Relaxed structures from a DFT study of the CsCl-type RuAl(110) / about 10 Å of melt-quenched Ta2N / CsCl-type RuAl(110) junction

They can include metastable forms and reference structures, such as a clean host or a free molecule. Learned potentials proposed many of the starting structures, and made any amorphous part.

The stack (60 Al, 18 N, 60 Ru and 36 Ta atoms), relaxed in r2SCAN under constraints:
174
Lattice="8.9491 0 0 2.983 8.4373 0 0 0 43" pbc="T T F"
Al 1.492 0 6.5
Al 4.475 0 6.5
Al 7.458 0 6.5
Ru 2.983 2.109 6.5
Ru 5.966 2.109 6.5
Ru 8.949 2.109 6.5
Al 1.492 4.219 6.5
Al 4.475 4.219 6.5
Al 7.458 4.219 6.5
Ru 2.983 6.328 6.5
Ru 5.966 6.328 6.5
Ru 8.949 6.328 6.5
Ru 0 0 8.609
Ru 2.983 0 8.609
Ru 5.966 0 8.609
Al 1.492 2.109 8.609
Al 4.475 2.109 8.609
Al 7.458 2.109 8.609
Ru 2.983 4.219 8.609
Ru 5.966 4.219 8.609
Ru 8.949 4.219 8.609
Al 4.475 6.328 8.609
Al 7.458 6.328 8.609
Al 10.441 6.328 8.609
Al 1.497 0.007 10.697
Al 4.474 0.002 10.692
Ru 2.997 2.121 10.71
Ru 5.974 2.109 10.724
Ru 8.928 2.102 10.709
Al 4.485 4.223 10.689
Al 7.458 4.22 10.707
Al 10.432 4.216 10.704
Ru 2.985 6.329 10.714
Ru 5.967 6.33 10.721
Ru 8.945 6.322 10.721
Al 10.431 8.429 10.684
Al 1.475 2.105 12.734
Al 4.53 2.1 12.826
Ru 5.956 4.243 12.834
Ru 8.939 4.225 12.83
Ru 3.009 4.252 12.793
Ru 5.982 8.419 12.799
Ru 8.951 8.407 12.814
Ru 11.901 8.416 12.788
Al 7.417 2.114 12.866
Al 4.466 6.341 12.864
Al 7.462 6.319 12.875
Al 10.445 6.315 12.863
Ru 2.959 2.176 14.827
Al 7.422 4.242 14.837
Al 1.56 4.299 14.806
Al 4.436 8.371 14.755
Al 7.494 8.383 14.825
Al 10.378 8.409 14.83
Al 4.502 4.273 14.871
Ru 9 2.054 14.97
Ru 8.985 6.291 15.183
Ru 5.946 6.357 15.158
Ru 5.915 2.086 15.317
Ru 2.977 6.369 15.272
Ta 2.919 0.907 16.873
Ta 9.03 3.483 16.989
Ta 8.836 0.576 17.176
Ta 3.051 3.734 17.215
Ta 7.462 6.337 17.231
Ta 6.183 3.712 17.414
Ta 5.632 0.597 17.463
Ta 4.52 6.384 17.493
Ta 10.39 6.275 17.588
N 1.569 0.047 18.277
N 10.307 8.233 18.425
N 10.443 4.268 18.485
N 4.422 4.507 18.613
Ta 1.448 2.112 19.224
Ta 6.411 8.338 19.296
N 6.553 3.488 19.423
Ta 8.572 4.431 19.51
Ta 7.427 1.638 19.644
Ta 4.668 2.57 19.749
Ta 3.504 7.71 19.892
Ta 2.752 4.953 20.015
Ta 5.953 5.434 20.027
Ta 9.2 7.374 20.07
N 8.953 2.684 20.635
N 7.176 7.11 20.683
N 7.893 0.123 20.984
N 3.743 1.261 21.111
N 7.467 4.635 21.38
Ta 5.482 8.206 21.919
Ta 9.062 1.387 22.242
Ta 9.406 4.193 22.194
N 2.364 4.907 22.255
Ta 4.384 5.628 22.305
Ta 11.027 7.021 22.337
Ta 5.401 0.913 22.364
Ta 3.116 2.845 22.368
N 9.075 7.449 22.543
Ta 7.433 6.285 22.565
Ta 6.296 3.569 22.724
N 1.79 0.887 23.547
N 8.361 2.917 23.551
N 4.381 4.116 23.763
N 5.444 0.695 24.5
Ta 2.465 4.972 24.548
Ta 3.477 7.854 24.588
N 7.401 6.559 24.748
Ta 6.424 8.414 24.657
Ta 7.296 1.633 24.798
Ta 1.23 2.435 24.824
Ta 9.383 7.276 24.767
Ta 8.186 4.543 24.903
Ta 5.539 5.574 24.863
Ta 4.505 2.521 25.004
N 3.662 6.176 25.822
Ru 11.057 7.127 26.888
Ru 2.372 2.865 26.983
Ru 8.26 2.927 26.956
Ru 8.022 7.023 26.986
Ru 5.054 7.164 27.05
Al 0.696 0.838 27.188
Ru 5.389 2.899 27.187
Al 9.75 4.976 27.207
Al 3.742 0.773 27.314
Al 3.775 4.89 27.305
Al 6.626 0.719 27.356
Al 6.669 4.99 27.39
Ru 2.231 5 29.249
Al 9.661 7.084 29.232
Ru 5.195 0.745 29.324
Ru 8.197 0.746 29.259
Ru 2.209 0.775 29.255
Al 3.736 2.86 29.317
Al 9.711 2.875 29.256
Ru 5.187 5.006 29.347
Ru 8.221 4.983 29.288
Al 3.697 7.099 29.306
Al 6.667 7.095 29.28
Al 6.753 2.871 29.364
Al 0.741 0.767 31.399
Al 3.699 0.773 31.409
Al 6.714 0.771 31.407
Ru 2.226 2.883 31.393
Ru 5.213 2.877 31.411
Ru 8.217 2.868 31.405
Al 3.701 4.988 31.422
Al 6.72 4.981 31.412
Al 9.692 4.987 31.403
Ru 5.212 7.097 31.413
Ru 8.195 7.099 31.397
Ru 11.165 7.095 31.393
Ru 2.23 0.769 33.503
Ru 5.213 0.769 33.503
Ru 8.196 0.769 33.503
Al 3.721 2.878 33.503
Al 6.705 2.878 33.503
Al 9.688 2.878 33.503
Ru 2.23 4.987 33.503
Ru 5.213 4.987 33.503
Ru 8.196 4.987 33.503
Al 3.721 7.097 33.503
Al 6.705 7.097 33.503
Al 9.688 7.097 33.503
Al 0.738 0.769 35.612
Al 3.721 0.769 35.612
Al 6.705 0.769 35.612
Ru 2.23 2.878 35.612
Ru 5.213 2.878 35.612
Ru 8.196 2.878 35.612
Al 3.721 4.987 35.612
Al 6.705 4.987 35.612
Al 9.688 4.987 35.612
Ru 5.213 7.097 35.612
Ru 8.196 7.097 35.612
Ru 11.179 7.097 35.612

The stack (60 Al, 18 N, 60 Ru and 36 Ta atoms), relaxed in r2SCAN under constraints:
174
Lattice="8.9491 0 0 2.983 8.4373 0 0 0 43" pbc="T T F"
Al 1.492 0 6.5
Al 4.475 0 6.5
Al 7.458 0 6.5
Ru 2.983 2.109 6.5
Ru 5.966 2.109 6.5
Ru 8.949 2.109 6.5
Al 1.492 4.219 6.5
Al 4.475 4.219 6.5
Al 7.458 4.219 6.5
Ru 2.983 6.328 6.5
Ru 5.966 6.328 6.5
Ru 8.949 6.328 6.5
Ru 0 0 8.609
Ru 2.983 0 8.609
Ru 5.966 0 8.609
Al 1.492 2.109 8.609
Al 4.475 2.109 8.609
Al 7.458 2.109 8.609
Ru 2.983 4.219 8.609
Ru 5.966 4.219 8.609
Ru 8.949 4.219 8.609
Al 4.475 6.328 8.609
Al 7.458 6.328 8.609
Al 10.441 6.328 8.609
Al 1.49 0.002 10.697
Ru 2.988 2.111 10.696
Ru 5.964 2.107 10.69
Ru 8.945 2.111 10.689
Al 1.503 4.221 10.705
Al 4.473 4.224 10.707
Al 7.45 4.222 10.695
Ru 2.989 6.336 10.728
Ru 5.963 6.331 10.735
Ru 8.95 6.324 10.725
Al 7.463 8.43 10.709
Al 10.435 8.43 10.71
Ru 2.972 -0.001 12.82
Al 1.481 2.12 12.761
Al 4.493 2.107 12.778
Al 7.442 2.097 12.766
Ru 2.993 4.236 12.823
Ru 5.974 4.22 12.821
Ru 8.943 4.226 12.796
Ru 2.985 8.43 12.82
Ru 8.951 8.428 12.849
Al 4.488 6.32 12.904
Al 7.462 6.334 12.869
Al 10.449 6.328 12.87
Al 7.484 4.156 14.829
Al 10.4 4.221 14.828
Al 7.381 8.436 14.842
Ru 2.978 2.138 14.918
Al 4.512 4.179 14.863
Al 10.465 8.331 14.896
Al 4.462 8.416 14.85
Ru 5.998 2.044 15.012
Ru 8.907 2.065 14.95
Ru 3.041 6.25 15.153
Ru 6.002 6.287 15.239
Ru 8.932 6.299 15.21
Ta 1.463 2.202 16.93
Ta 4.491 2.006 17.073
Ta 7.478 1.749 17.223
Ta 6.109 4.424 17.238
Ta 2.873 4.79 17.202
Ta 8.884 4.752 17.329
Ta 8.429 7.67 17.31
Ta 5.055 7.081 17.445
N 1.379 0.442 17.888
N 2.985 2.853 18.331
N 4.567 5.255 18.3
N 10.218 8.389 18.322
N 8.978 2.771 18.407
N 6.05 2.57 18.461
Ta 2.942 0.897 19.344
Ta 0.095 0.269 19.467
Ta 9.951 6.525 19.479
Ta 4.628 3.539 19.632
Ta 1.536 3.555 19.739
Ta 7.527 3.324 19.845
Ta 7.044 6.559 19.838
Ta 5.948 0.75 19.888
N 8.656 5.009 19.996
Ta 3.675 6.061 19.971
N 5.043 7.54 19.961
N 4.19 0.186 20.787
N 7.785 1.338 20.868
Ta 4.02 2.107 21.752
N 10.252 3.719 21.816
N 6.797 6.245 21.935
Ta 9.566 1.875 22.037
Ta 10.937 7.737 21.965
Ta 5.48 4.686 22.206
Ta 8.46 4.771 22.249
Ta 2.65 5.057 22.236
Ta 4.922 7.589 22.165
Ta 7.984 7.84 22.529
Ta 6.75 1.979 22.627
N 3.795 3.875 23.51
N 6.892 0.028 23.562
N 6.819 3.874 23.613
Ta 2.956 1.489 23.945
N 1.104 2.172 24.143
N 9.158 4.73 24.248
Ta 9.974 6.55 24.564
N 7.902 7.2 24.58
Ta 3.995 6.04 24.686
Ta 0.166 0.262 24.757
Ta 8.313 2.931 24.809
Ta 5.122 3.314 24.994
Ta 7.112 5.362 25.011
Ta 2.085 3.939 25.114
Ta 5.762 0.6 25.191
Ta 6.024 7.846 25.335
Ru 3.976 4.036 27.156
Ru 7.075 4.067 27.151
Al 2.519 6.142 27.185
Ru 4.118 8.181 27.155
Ru 10.072 8.256 27.161
Al 2.582 1.883 27.278
Ru 9.937 3.985 27.28
Al 8.556 1.849 27.392
Al 5.509 6.062 27.387
Al 5.595 2.001 27.507
Al 8.613 6.17 27.454
Ru 7.141 8.257 27.482
Ru 1.108 1.888 29.394
Ru 4.043 1.907 29.423
Al 2.568 3.991 29.426
Al 5.548 4.024 29.422
Ru 4.029 6.107 29.403
Ru 7.052 6.127 29.423
Ru 10.096 6.11 29.427
Al 11.553 8.24 29.418
Ru 7.082 1.912 29.461
Al 8.531 4.028 29.485
Al 5.512 8.208 29.474
Al 8.645 8.226 29.512
Ru 4.079 4.002 31.539
Al 5.56 6.117 31.534
Al 8.553 6.119 31.538
Ru 7.062 8.229 31.547
Al 2.574 1.895 31.552
Al 5.562 1.896 31.55
Al 8.574 1.903 31.552
Ru 7.051 4.007 31.555
Ru 10.045 4.009 31.552
Al 2.597 6.109 31.563
Ru 4.068 8.223 31.557
Ru 10.065 8.224 31.569
Ru 1.096 1.898 33.65
Ru 4.079 1.898 33.65
Ru 7.062 1.898 33.65
Al 2.587 4.007 33.65
Al 5.57 4.007 33.65
Al 8.553 4.007 33.65
Ru 4.079 6.117 33.65
Ru 7.062 6.117 33.65
Ru 10.045 6.117 33.65
Al 5.57 8.226 33.65
Al 8.553 8.226 33.65
Al 11.536 8.226 33.65
Al 2.587 1.898 35.759
Al 5.57 1.898 35.759
Al 8.553 1.898 35.759
Ru 4.079 4.007 35.759
Ru 7.062 4.007 35.759
Ru 10.045 4.007 35.759
Al 2.587 6.117 35.759
Al 5.57 6.117 35.759
Al 8.553 6.117 35.759
Ru 4.079 8.226 35.759
Ru 7.062 8.226 35.759
Ru 10.045 8.226 35.759

The stack (60 Al, 18 N, 60 Ru and 36 Ta atoms), relaxed in r2SCAN under constraints:
174
Lattice="8.9491 0 0 2.983 8.4373 0 0 0 43" pbc="T T F"
Al 1.492 0 6.5
Al 4.475 0 6.5
Al 7.458 0 6.5
Ru 2.983 2.109 6.5
Ru 5.966 2.109 6.5
Ru 8.949 2.109 6.5
Al 1.492 4.219 6.5
Al 4.475 4.219 6.5
Al 7.458 4.219 6.5
Ru 2.983 6.328 6.5
Ru 5.966 6.328 6.5
Ru 8.949 6.328 6.5
Ru 0 0 8.609
Ru 2.983 0 8.609
Ru 5.966 0 8.609
Al 1.492 2.109 8.609
Al 4.475 2.109 8.609
Al 7.458 2.109 8.609
Ru 2.983 4.219 8.609
Ru 5.966 4.219 8.609
Ru 8.949 4.219 8.609
Al 4.475 6.328 8.609
Al 7.458 6.328 8.609
Al 10.441 6.328 8.609
Ru 2.987 2.1 10.707
Ru 5.962 2.106 10.699
Ru 8.946 2.095 10.702
Al 1.506 4.211 10.667
Al 4.467 4.218 10.681
Al 7.456 4.214 10.684
Ru 2.982 6.324 10.73
Ru 5.968 6.323 10.727
Ru 8.952 6.325 10.735
Al 4.47 8.43 10.713
Al 7.464 8.43 10.71
Al 10.433 8.43 10.714
Ru 5.963 0.016 12.85
Al 1.486 2.097 12.808
Al 4.491 2.119 12.821
Al 7.432 2.114 12.801
Ru 2.983 4.229 12.804
Ru 5.943 4.245 12.782
Ru 8.996 4.22 12.751
Ru 5.968 8.43 12.819
Ru 11.917 8.422 12.838
Al 10.455 6.349 12.891
Al 4.469 6.354 12.885
Al 7.474 6.351 12.875
Al 7.524 4.219 14.619
Al 1.476 0.065 14.838
Al 1.501 4.208 14.816
Al 4.465 4.263 14.802
Al 4.463 0.065 14.863
Al 7.388 0.066 14.888
Ru 2.983 2.109 14.992
Ru 8.889 2.093 15
Ru 5.961 2.189 15.113
Ru 9.01 6.34 15.165
Ru 6.001 6.371 15.179
Ru 3.041 6.399 15.35
Ta 1.435 2.342 17.104
N 5.905 3.604 17.065
Ta 7.343 5.102 17.09
Ta 4.355 2.285 17.239
Ta 8.757 7.901 17.288
Ta 2.843 8.005 17.267
Ta 5.788 8.066 17.264
Ta 7.457 2.182 17.434
Ta 10.339 5.27 17.462
Ta 4.393 5.328 17.606
N 8.892 3.689 17.845
N 2.936 3.8 17.788
N 2.73 1.363 18.453
N 8.757 6.183 18.54
N 2.81 6.53 18.645
N 7.065 0.556 18.664
Ta 6.747 6.383 19.275
N 4.997 2.588 19.566
Ta 2.972 3.09 19.771
Ta 8.58 4.289 19.873
Ta 3.926 0.617 20.029
Ta 4.342 7.455 19.992
Ta 9.153 7.607 20.102
Ta 6.79 1.974 20.289
Ta 2.197 5.572 20.316
Ta 5.217 4.489 20.66
N 8.468 2.726 21.385
N 3.198 4.349 21.591
N 7.078 0.118 21.665
N 3.749 8.274 21.679
N 3.78 1.802 21.76
Ta 6.825 6.655 22.179
Ta 10.164 3.7 22.279
Ta 3.753 6.284 22.607
Ta 9.611 6.455 22.631
Ta 2.452 0.567 22.664
Ta 5.399 0.827 22.687
Ta 8.523 1.073 22.71
Ta 7.133 3.751 22.712
N 5.449 5.016 22.765
Ta 3.995 3.357 23.233
N 5.703 0.613 24.724
N 9.54 6.335 24.68
N 8.629 0.995 24.78
Ta 1.204 2.475 24.817
Ta 5.669 5.175 24.92
Ta 8.499 4.64 25.045
Ta 2.488 5.308 25.011
Ta 7.57 7.29 24.98
Ta 6.873 2.289 25.079
N 3.112 3.374 25.21
Ta 4.405 8.018 25.251
Ta 3.878 1.514 25.38
Ta 10.39 7.964 25.515
Ru 5.962 3.516 27.123
Ru 3.002 3.493 27.267
Ru 8.952 3.537 27.281
Ru 5.976 7.748 27.28
Al 4.443 5.623 27.521
Al 7.41 5.643 27.513
Ru 2.971 7.67 27.505
Al 1.495 1.393 27.564
Al 10.386 5.622 27.646
Ru 8.866 7.767 27.583
Al 7.473 1.399 27.718
Al 4.509 1.439 27.881
Ru 8.961 1.379 29.648
Al 1.466 3.508 29.583
Al 4.453 3.513 29.597
Al 7.454 3.519 29.555
Ru 2.981 5.566 29.624
Ru 5.944 5.602 29.577
Ru 8.907 5.6 29.621
Al 4.488 7.698 29.638
Ru 2.926 1.407 29.672
Ru 5.989 1.416 29.745
Al 7.389 7.722 29.693
Al 10.433 7.695 29.68
Ru 2.963 3.494 31.748
Ru 5.956 3.49 31.727
Ru 8.93 3.494 31.73
Al 4.468 5.59 31.745
Al 7.431 5.597 31.743
Al 10.42 5.597 31.741
Al 1.468 1.383 31.783
Al 4.437 1.382 31.785
Al 7.477 1.374 31.793
Ru 2.977 7.691 31.753
Ru 5.939 7.705 31.765
Ru 8.929 7.706 31.76
Ru 2.967 1.384 33.853
Ru 5.95 1.384 33.853
Ru 8.933 1.384 33.853
Al 1.475 3.493 33.853
Al 4.458 3.493 33.853
Al 7.442 3.493 33.853
Ru 2.967 5.602 33.853
Ru 5.95 5.602 33.853
Ru 8.933 5.602 33.853
Al 4.458 7.712 33.853
Al 7.442 7.712 33.853
Al 10.425 7.712 33.853
Al 1.475 1.384 35.963
Al 4.458 1.384 35.963
Al 7.442 1.384 35.963
Ru 2.967 3.493 35.963
Ru 5.95 3.493 35.963
Ru 8.933 3.493 35.963
Al 4.458 5.602 35.963
Al 7.442 5.602 35.963
Al 10.425 5.602 35.963
Ru 2.967 7.712 35.963
Ru 5.95 7.712 35.963
Ru 8.933 7.712 35.963

One of the parted halves (36 Al, 18 N, 36 Ru and 36 Ta atoms), relaxed in r2SCAN with the first 24 atoms held:
126
Lattice="8.9491 0 0 2.983 8.4373 0 0 0 43" pbc="T T F"
Ru 2.23 0.769 33.503
Ru 5.213 0.769 33.503
Ru 8.196 0.769 33.503
Al 3.721 2.878 33.503
Al 6.705 2.878 33.503
Al 9.688 2.878 33.503
Ru 2.23 4.987 33.503
Ru 5.213 4.987 33.503
Ru 8.196 4.987 33.503
Al 3.721 7.097 33.503
Al 6.705 7.097 33.503
Al 9.688 7.097 33.503
Al 0.738 0.769 35.612
Al 3.721 0.769 35.612
Al 6.705 0.769 35.612
Ru 2.23 2.878 35.612
Ru 5.213 2.878 35.612
Ru 8.196 2.878 35.612
Al 3.721 4.987 35.612
Al 6.705 4.987 35.612
Al 9.688 4.987 35.612
Ru 5.213 7.097 35.612
Ru 8.196 7.097 35.612
Ru 11.179 7.097 35.612
Al 4.2 8.292 14.424
Al 10.372 8.313 14.74
Al 7.693 8.37 14.748
Al 1.687 4.305 14.817
Ru 8.945 2.008 14.942
Ru 3.149 2.198 14.887
Al 7.399 4.353 14.872
Al 4.617 4.364 15.041
Ru 5.962 6.56 15.274
Ru 6.07 2.115 15.441
Ru 9.023 6.238 15.353
Ru 2.996 6.365 15.47
Ta 2.728 0.518 16.554
Ta 9.046 3.441 16.918
Ta 8.787 0.561 17.089
Ta 3.105 3.453 17.208
Ta 7.432 6.305 17.293
Ta 5.538 0.635 17.443
Ta 6.191 3.657 17.484
Ta 4.484 6.222 17.586
Ta 10.372 6.235 17.637
N 1.553 -0.001 18.217
N 10.241 8.231 18.371
N 1.501 4.213 18.45
N 4.395 4.404 18.68
Ta 1.397 2.062 19.127
Ta 3.406 0.007 19.265
N 6.588 3.476 19.471
Ta 8.582 4.396 19.5
Ta 7.416 1.598 19.63
Ta 4.689 2.628 19.903
Ta 3.518 7.67 19.88
Ta 2.74 4.91 20.016
Ta 5.983 5.448 20.046
Ta 9.177 7.36 20.062
N 8.971 2.65 20.609
N 7.161 7.143 20.655
N 7.897 0.088 20.955
N 3.736 1.251 21.147
N 7.49 4.647 21.379
Ta 5.481 8.186 21.903
Ta 9.043 1.373 22.231
Ta 9.401 4.179 22.194
N 2.362 4.881 22.255
Ta 4.383 5.601 22.296
Ta 11.03 7.002 22.329
Ta 5.403 0.897 22.392
Ta 3.084 2.809 22.429
N 9.078 7.437 22.541
Ta 7.427 6.289 22.564
Ta 6.295 3.562 22.716
N 1.801 0.897 23.519
N 8.352 2.909 23.546
N 4.378 4.101 23.768
N 5.45 0.685 24.516
Ta 2.462 4.97 24.555
Ta 3.483 7.853 24.576
N 7.397 6.554 24.742
Ta 6.423 8.413 24.658
Ta 7.303 1.622 24.799
Ta 1.225 2.428 24.823
Ta 9.384 7.262 24.762
Ta 8.182 4.537 24.901
Ta 5.535 5.571 24.856
Ta 4.509 2.513 25.017
N 3.663 6.18 25.819
Ru 11.059 7.13 26.882
Ru 2.369 2.867 26.983
Ru 8.259 2.924 26.956
Ru 8.023 7.024 26.988
Ru 5.056 7.161 27.047
Al 0.698 0.835 27.187
Ru 5.392 2.9 27.195
Al 9.747 4.977 27.204
Al 3.741 0.774 27.315
Al 3.775 4.891 27.304
Al 6.625 0.718 27.359
Al 6.67 4.992 27.389
Ru 2.23 5.001 29.246
Al 9.662 7.084 29.231
Ru 5.195 0.745 29.326
Ru 8.198 0.746 29.259
Ru 2.208 0.775 29.255
Al 3.735 2.861 29.317
Al 9.71 2.876 29.255
Ru 5.187 5.007 29.346
Ru 8.221 4.984 29.288
Al 3.697 7.1 29.304
Al 6.667 7.095 29.28
Al 6.755 2.871 29.367
Al 0.741 0.767 31.399
Al 3.699 0.773 31.409
Al 6.715 0.772 31.407
Ru 2.226 2.883 31.393
Ru 5.213 2.878 31.411
Ru 8.218 2.869 31.405
Al 3.7 4.988 31.421
Al 6.721 4.982 31.412
Al 9.693 4.987 31.403
Ru 5.212 7.098 31.413
Ru 8.196 7.1 31.397
Ru 11.165 7.096 31.393

One of the parted halves (24 Al and 24 Ru atoms), relaxed in r2SCAN with the first 24 atoms held:
48
Lattice="8.9491 0 0 2.983 8.4373 0 0 0 43" pbc="T T F"
Al 1.492 0 6.5
Al 4.475 0 6.5
Al 7.458 0 6.5
Ru 2.983 2.109 6.5
Ru 5.966 2.109 6.5
Ru 8.949 2.109 6.5
Al 1.492 4.219 6.5
Al 4.475 4.219 6.5
Al 7.458 4.219 6.5
Ru 2.983 6.328 6.5
Ru 5.966 6.328 6.5
Ru 8.949 6.328 6.5
Ru 0 0 8.609
Ru 2.983 0 8.609
Ru 5.966 0 8.609
Al 1.492 2.109 8.609
Al 4.475 2.109 8.609
Al 7.458 2.109 8.609
Ru 2.983 4.219 8.609
Ru 5.966 4.219 8.609
Ru 8.949 4.219 8.609
Al 4.475 6.328 8.609
Al 7.458 6.328 8.609
Al 10.441 6.328 8.609
Al 1.492 0.001 10.705
Al 4.475 0.001 10.705
Al 7.457 0 10.705
Ru 2.983 2.11 10.695
Ru 5.966 2.111 10.695
Ru 8.949 2.11 10.695
Al 1.491 4.219 10.706
Al 4.474 4.219 10.706
Al 7.458 4.219 10.705
Ru 2.983 6.329 10.695
Ru 5.966 6.328 10.695
Ru 8.949 6.329 10.695
Ru 0.002 0.001 12.805
Ru 2.983 0.001 12.805
Ru 5.965 0 12.806
Al 1.492 2.111 12.783
Al 4.474 2.111 12.783
Al 7.458 2.109 12.783
Ru 2.983 4.22 12.806
Ru 5.967 4.218 12.805
Ru 8.949 4.22 12.806
Al 4.475 6.328 12.782
Al 7.457 6.329 12.782
Al 10.44 6.329 12.783

One of the parted halves (36 Al, 18 N, 36 Ru and 36 Ta atoms), relaxed in r2SCAN with the first 24 atoms held:
126
Lattice="8.9491 0 0 2.983 8.4373 0 0 0 43" pbc="T T F"
Ru 1.096 1.898 33.65
Ru 4.079 1.898 33.65
Ru 7.062 1.898 33.65
Al 2.587 4.007 33.65
Al 5.57 4.007 33.65
Al 8.553 4.007 33.65
Ru 4.079 6.117 33.65
Ru 7.062 6.117 33.65
Ru 10.045 6.117 33.65
Al 5.57 8.226 33.65
Al 8.553 8.226 33.65
Al 11.536 8.226 33.65
Al 2.587 1.898 35.759
Al 5.57 1.898 35.759
Al 8.553 1.898 35.759
Ru 4.079 4.007 35.759
Ru 7.062 4.007 35.759
Ru 10.045 4.007 35.759
Al 2.587 6.117 35.759
Al 5.57 6.117 35.759
Al 8.553 6.117 35.759
Ru 4.079 8.226 35.759
Ru 7.062 8.226 35.759
Ru 10.045 8.226 35.759
Al 10.308 4.119 14.812
Ru 2.936 2.053 14.896
Al 7.476 3.992 14.903
Al 4.511 4.055 14.884
Al 4.391 8.276 14.913
Al 7.262 8.349 14.924
Ru 5.99 1.875 15.035
Ru 8.858 1.873 14.954
Al 10.445 8.142 15.009
Ru 2.972 6.072 15.171
Ru 5.901 6.216 15.383
Ru 8.841 6.162 15.409
Ta 1.444 2.166 16.878
Ta 4.453 1.998 17.017
Ta 7.452 1.747 17.172
Ta 2.791 4.847 17.234
Ta 6.094 4.417 17.27
Ta 8.395 7.649 17.374
Ta 8.847 4.738 17.467
Ta 5.172 7.064 17.552
N 1.407 0.416 17.856
N 2.964 2.835 18.306
N 4.515 5.228 18.301
N 10.223 8.388 18.324
N 6.025 2.551 18.448
N 8.959 2.665 18.429
Ta 2.964 0.892 19.336
Ta 9.057 0.319 19.441
Ta 9.979 6.536 19.496
Ta 4.604 3.518 19.632
Ta 1.528 3.51 19.748
Ta 7.502 3.313 19.849
Ta 7.062 6.575 19.848
Ta 5.947 0.755 19.883
N 8.668 4.991 19.939
Ta 3.685 6.058 19.984
N 5.035 7.551 19.967
N 4.195 0.171 20.79
N 7.786 1.341 20.871
Ta 4.014 2.093 21.753
N 10.253 3.72 21.821
N 6.8 6.237 21.949
Ta 9.564 1.872 22.046
Ta 10.942 7.752 21.954
Ta 5.473 4.685 22.201
Ta 8.461 4.762 22.234
Ta 2.646 5.059 22.238
Ta 4.925 7.589 22.176
Ta 7.989 7.835 22.535
Ta 6.748 1.981 22.626
N 3.792 3.872 23.506
N 6.892 0.024 23.559
N 6.815 3.873 23.609
Ta 2.953 1.488 23.948
N 1.103 2.172 24.151
N 9.151 4.732 24.237
Ta 9.974 6.548 24.564
N 7.904 7.202 24.585
Ta 3.996 6.042 24.688
Ta 0.16 0.262 24.757
Ta 8.31 2.934 24.808
Ta 5.12 3.313 24.991
Ta 7.108 5.363 25.002
Ta 2.083 3.941 25.111
Ta 5.766 0.602 25.192
Ta 6.025 7.849 25.34
Ru 7.075 4.072 27.146
Ru 3.976 4.04 27.155
Al 2.519 6.145 27.184
Ru 4.119 8.183 27.156
Ru 10.073 8.259 27.162
Al 2.583 1.887 27.278
Ru 9.936 3.988 27.278
Al 8.557 1.852 27.392
Al 5.51 6.065 27.387
Al 5.595 2.005 27.505
Al 8.613 6.173 27.451
Ru 7.143 8.261 27.485
Ru 1.109 1.89 29.394
Ru 4.044 1.91 29.423
Al 2.568 3.993 29.426
Al 5.549 4.026 29.421
Ru 4.029 6.109 29.402
Ru 7.052 6.129 29.422
Ru 10.096 6.112 29.426
Al 11.553 8.242 29.419
Ru 7.082 1.914 29.46
Al 8.531 4.03 29.484
Al 5.512 8.21 29.475
Al 8.646 8.228 29.513
Al 5.562 1.898 31.55
Ru 4.079 4.003 31.538
Al 5.56 6.118 31.533
Al 8.553 6.12 31.538
Ru 7.062 8.23 31.547
Al 2.574 1.897 31.552
Al 8.574 1.904 31.552
Ru 7.051 4.008 31.555
Ru 10.045 4.01 31.551
Al 2.597 6.11 31.562
Ru 4.068 8.224 31.558
Ru 10.065 8.225 31.57
